Relaxed point defects in TiAlSi (Fdd2)

Each is one defect in a periodic cell, named by the atoms that it adds and removes. Nearby atoms may have rearranged, and its site needn't be the most stable one. Unless it was free, the lattice is the bulk crystal's, which may come from another functional.

One Ti vacancy (Al16Si16Ti15), relaxed in r2SCAN:
47
Lattice="4.9233 0 8.3629 4.9233 0 -8.3629 -4.9233 8.8546 0" pbc="T T T"
Al 3.781 2.038 -7.823
Al 1.143 6.817 -7.823
Al 4.923 0 -5.679
Al 2.462 4.427 -5.565
Si 3.716 2.232 -5.008
Si 1.208 6.622 -5.008
Al 6.182 2.23 -3.562
Al -1.258 6.625 -3.562
Al 1.252 2.209 -3.542
Al 3.671 6.646 -3.542
Si 4.923 0 -2.908
Si 2.462 4.427 -2.777
Ti 3.696 2.192 -2.221
Ti 1.228 6.663 -2.221
Al 7.442 0.003 -1.49
Al -2.518 8.852 -1.49
Al 4.934 4.394 -1.416
Al -0.01 4.461 -1.416
Si 1.222 2.245 -0.782
Si 6.233 2.197 -0.756
Si 3.701 6.609 -0.782
Si -1.31 6.658 -0.756
Ti 4.923 0 -0.183
Ti 2.462 4.427 -0.03
Al 3.749 2.231 0.586
Al 1.174 6.624 0.586
Si 2.605 0.049 1.351
Si -0.042 4.402 1.387
Si 4.966 4.452 1.387
Si 2.319 8.805 1.351
Ti 1.277 2.24 1.966
Ti 6.195 2.222 1.972
Ti -1.271 6.633 1.972
Ti 3.646 6.615 1.966
Al 4.923 0 2.69
Al 2.462 4.427 2.795
Si 3.724 2.226 3.391
Si 1.2 6.629 3.391
Ti 2.456 0.004 4.032
Ti 2.468 8.85 4.032
Ti -0.004 4.43 4.116
Ti 4.927 4.425 4.116
Si 4.923 0 5.427
Si 2.462 4.427 5.575
Ti 3.72 2.251 6.1
Ti 1.203 6.604 6.1
Ti 2.462 4.427 8.327

One Al vacancy (Al15Si16Ti16), relaxed in r2SCAN:
47
Lattice="4.9233 0 8.3629 4.9233 0 -8.3629 -4.9233 8.8546 0" pbc="T T T"
Ti 4.894 0.003 -8.266
Ti 2.469 4.435 -8.289
Al 3.686 2.235 -7.569
Al 1.127 6.553 -7.628
Si 4.933 0.048 -5.526
Al 2.484 4.417 -5.459
Si 3.714 2.208 -4.769
Si 1.238 6.654 -4.835
Ti -2.389 8.849 -4.199
Ti 0.012 4.428 -4.112
Ti 4.93 4.426 -4.111
Al 1.237 2.188 -3.353
Al 6.167 2.222 -3.357
Al 3.694 6.672 -3.442
Al -1.253 6.62 -3.312
Si 2.493 4.425 -2.699
Si 0.012 8.844 -2.714
Ti 1.238 6.63 -2.066
Ti 3.709 2.201 -2.004
Al 7.372 0.011 -1.382
Al 2.438 0.009 -1.338
Al -0.004 4.438 -1.289
Al 4.919 4.436 -1.261
Si 6.207 2.215 -0.609
Si -1.245 6.679 -0.589
Si 3.648 6.675 -0.619
Si 1.241 2.194 -0.548
Ti 4.914 0.033 0.048
Ti 2.447 4.46 0.035
Al 3.774 2.338 0.757
Al 1.219 6.661 0.788
Si 7.305 0.035 1.409
Si 0.024 4.429 1.521
Si 4.897 4.461 1.55
Ti 1.214 2.198 2.148
Ti -1.253 6.622 2.087
Ti 6.152 2.228 2.15
Ti 3.706 6.746 2.165
Al 2.462 4.461 2.868
Al 0.027 8.823 2.906
Si 3.657 2.24 3.571
Si 1.253 6.63 3.609
Ti 2.408 0.015 4.092
Si 4.894 0.012 5.68
Si 2.435 4.428 5.686
Ti 3.697 2.233 6.328
Ti 1.205 6.656 6.351

One Si vacancy (Al16Si15Ti16, net moment 0.2 μB), relaxed in r2SCAN:
47
Lattice="4.9233 0 8.3629 4.9233 0 -8.3629 -4.9233 8.8546 0" pbc="T T T"
Ti 2.492 4.427 -8.289
Al 1.139 6.648 -7.798
Al 3.799 2.208 -7.749
Al -0.044 8.82 -5.886
Al 2.468 4.45 -5.47
Si 1.142 6.69 -4.954
Si 3.755 2.167 -4.857
Ti -0.008 4.495 -4.134
Al -1.337 6.763 -3.681
Al 3.6 6.648 -3.637
Al 1.27 2.265 -3.472
Al 4.966 0.187 -3.21
Si 2.462 4.468 -2.733
Ti 1.151 6.599 -2.229
Ti 3.763 2.364 -2.134
Al 2.429 0.082 -1.673
Al 2.467 8.832 -1.6
Al 0.034 4.314 -1.315
Al 4.969 4.544 -1.273
Si -1.337 6.627 -0.858
Si 6.177 2.242 -0.754
Si 3.606 6.664 -0.817
Si 1.372 2.189 -0.583
Ti 4.895 0.007 -0.393
Ti 2.469 4.446 -0.008
Al 1.145 6.659 0.594
Al 3.756 2.204 0.679
Si 2.396 0.007 1.131
Si 7.374 0.014 1.106
Si 0.041 4.406 1.444
Si 4.921 4.427 1.47
Ti -1.317 6.626 1.902
Ti 3.629 6.629 1.916
Ti 6.231 2.22 1.997
Ti 1.285 2.207 2.244
Al -0.015 8.826 2.426
Al 2.487 4.485 2.845
Si 3.884 2.261 3.31
Si 1.125 6.628 3.353
Ti 7.26 0.047 3.844
Ti 2.51 0.06 3.835
Ti 0.083 4.361 4.256
Si 4.839 0.103 5.382
Si 2.603 4.72 5.751
Ti 3.471 2.31 5.908
Ti 1.122 6.75 6.074
Ti 4.917 0.004 8.098
